Relaxed structures: P63mc ZnO(10-10) on P63mc AlN(10-10)

1 cell of ZnO(10-10) on 1 of AlN(10-10), with [1-210] along [1-210]; the film is strained by −4.0% and −4.4% in the plane and +5.0% along its normal. The learned potential PET-MAD placed the film on the substrate, for up to three pairs of terminations. DFT then relaxed up to 6 Å on each side of the interface, with the rest of the substrate held and the rest of the film rigid, and the same atoms of each slab alone.

The interface (14 Al, 14 N, 16 O and 16 Zn atoms), relaxed in r2SCAN+rVV10:
60
Lattice="3.1016 0 0 0 4.9718 0 0 0 53.76" pbc="T T F"
N 3.1 3.088 6.69
Al 3.099 4.838 6.886
N 1.548 0.605 7.519
Al 1.55 2.504 7.456
N 1.55 3.065 9.329
Al 1.55 4.949 9.365
N 3.1 0.586 10.216
Al 3.1 2.49 10.212
N 0 3.066 12.01
Al 0 4.963 12.01
N 1.551 0.58 12.906
Al 1.551 2.478 12.906
N 1.551 3.066 14.696
Al 1.551 4.963 14.696
N 0 0.58 15.592
Al 0 2.478 15.592
N 0 3.066 17.382
Al 0 4.963 17.382
N 1.551 0.58 18.278
Al 1.551 2.478 18.278
N 1.552 3.067 20.075
Al 1.552 4.965 20.065
N 0.001 0.582 20.951
Al 0.001 2.476 20.966
Al 0.002 4.967 22.743
N 0.002 3.074 22.774
N 1.553 0.6 23.581
Al 1.553 2.454 23.628
O 1.554 2.94 25.381
Zn 1.554 4.961 25.419
O 0.003 0.45 26.539
Zn 0.003 2.415 26.485
O 0.006 2.936 28.352
Zn 0.005 4.903 28.391
Zn 1.557 2.418 29.424
O 1.556 0.455 29.451
O 1.558 2.934 31.3
Zn 1.557 4.901 31.31
O 0.007 0.447 32.376
Zn 0.007 2.414 32.365
O 0.007 2.934 34.239
Zn 0.007 4.901 34.249
O 1.557 0.447 35.314
Zn 1.558 2.414 35.304
O 1.558 2.934 37.178
Zn 1.557 4.901 37.187
Zn 0.007 2.414 38.242
O 0.007 0.447 38.253
O 0.007 2.934 40.116
Zn 0.007 4.901 40.126
O 1.557 0.447 41.191
Zn 1.558 2.414 41.181
O 1.557 2.947 43.038
Zn 1.558 4.915 43.078
O 0.007 0.446 44.145
Zn 0.006 2.399 44.064
O 0.005 2.949 45.949
Zn 0.006 4.892 46.086
Zn 1.556 2.212 46.759
O 1.556 0.405 47.084

The strained slab of P63mc ZnO(10-10) alone (16 O and 16 Zn atoms), relaxed in r2SCAN+rVV10:
32
Lattice="3.1016 0 0 0 4.9718 0 0 0 35.84" pbc="T T F"
O 1.56 2.917 7.08
Zn 1.551 4.724 7.408
Zn 0.011 2.43 8.078
O 0.001 0.487 8.22
O 0.009 2.952 10.02
Zn 0.006 4.904 10.104
O 1.557 0.48 11.13
Zn 1.561 2.448 11.088
O 1.56 2.95 12.976
Zn 1.56 4.917 12.986
Zn 0.009 2.43 14.041
O 0.009 0.463 14.051
O 0.009 2.95 15.915
Zn 0.009 4.917 15.925
O 1.56 0.463 16.99
Zn 1.56 2.43 16.98
O 1.56 2.95 18.853
Zn 1.56 4.917 18.863
O 0.009 0.463 19.928
Zn 0.009 2.43 19.918
O 0.009 2.95 21.792
Zn 0.009 4.917 21.802
O 1.56 0.463 22.867
Zn 1.56 2.43 22.857
O 1.56 2.963 24.713
Zn 1.56 4.931 24.754
Zn 0.009 2.415 25.739
O 0.009 0.462 25.82
O 0.008 2.965 27.624
Zn 0.008 4.908 27.762
Zn 1.558 2.228 28.435
O 1.559 0.421 28.76
